Relaxed crystal structures

CuAsTe (Pnma), relaxed in r2SCAN+rVV10:
{"group": "Pnma", "cell": {"a": 12.285, "b": 4.213, "c": 5.638}, "sites": [["Cu", "4c", 0.1635, 0.25, 0.1106], ["As", "4c", 0.0178, 0.25, 0.3769], ["Te", "4c", 0.3354, 0.25, 0.3645]]}

BeZnGe2As4 (I-42m), relaxed in r2SCAN+rVV10:
{"group": "I-42m", "cell": {"a": 5.517, "c": 10.946}, "sites": [["Be", "2a", 0, 0, 0], ["Zn", "2b", 0, 0, 0.5], ["Ge", "4d", 0, 0.5, 0.25], ["As", "8i", 0.2366, 0.2366, 0.1156]]}

BeZnGe2As4 (I-4), relaxed in r2SCAN+rVV10:
{"group": "I-4", "cell": {"a": 5.51, "c": 11.013}, "sites": [["Be", "2a", 0, 0, 0], ["Zn", "2c", 0, 0.5, 0.25], ["Ge", "2b", 0, 0, 0.5], ["Ge", "2d", 0, 0.5, 0.75], ["As", "8g", 0.2641, 0.2632, 0.6199]]}

SrHfAs2 (R-3m), relaxed in r2SCAN+rVV10:
{"group": "R-3m", "cell": {"a": 4.001, "c": 21.057}, "sites": [["Sr", "3a", 0, 0, 0], ["Hf", "3b", 0, 0, 0.5], ["As", "6c", 0, 0, 0.237]]}
